Tetragonal Ti8CoIr from first principles

Ti8CoIr was built from Ti4Co (I4/m; itself a constructed crystal) by making a 1 + 1 superlattice of Co and Ir (100) planes ({210} on the underlying cubic axes).

Method
Structure relaxed by r2SCAN in the program VASP. Also run on that structure: BLYP (Quantum ESPRESSO). Relaxed separately: PBEsol (VASP) and the machine-learned potential MACE-MPA-0.

Computing times, on virtual CPUs of a shared Intel Xeon server
Method | k-points | One run
r2SCAN (VASP) | 11×5×5 | not given
r2SCAN (GPAW) | 11×5×5 | 6.9 min on 8 CPUs
PBEsol (VASP) | 11×5×5 | not given
BLYP (Quantum ESPRESSO) | 11×5×5 | not given
SCAN (VASP) | 11×5×5 | not given
MACE-MPA-0 | n/a | under 1 s on 1 CPU
One run is the wall time to compute the 10-atom cell from scratch, at fixed geometry with those k-points, plus any analysis of its bands, orbitals and charges, which differs between methods.

The properties listed below are for a state with no moment on Co. The density of states is a broadened average over interpolated bands, and can be 20% or more from the value at the Fermi level itself.

Structure
data_Ti8CoIr
_symmetry_space_group_name_H-M 'P4/m'
_symmetry_Int_Tables_number 83
_cell_length_a 7.149
_cell_length_b 7.149
_cell_length_c 3.062
_cell_angle_alpha 90
_cell_angle_beta 90
_cell_angle_gamma 90
loop_
_atom_site_label
_atom_site_fract_x
_atom_site_fract_y
_atom_site_fract_z
Ti1 0.4073 0.228 0
Ti2 0.0863 0.2955 0.5
Ir1 0 0 0
Co1 0.5 0.5 0.5

Properties
Property | r2SCAN | PBEsol | MACE-MPA-0 | BLYP
Formation energy (eV/atom) | −0.302 | −0.311 | −0.311 | n/a
Volume per atom (Å³) | 15.65 | 15.12 | 15.65 | n/a
Bulk modulus (GPa) | n/a | n/a | 143 | n/a
Density of states within 0.4 eV of E_F (states/eV per atom) | 1.15 | 1.24 | n/a | 1.29

It has no band gap in r2SCAN, and the states at the Fermi level are mainly Ti d.

Stability
At 0 K, MACE-MPA-0 finds no imaginary vibration in a supercell of 40 atoms.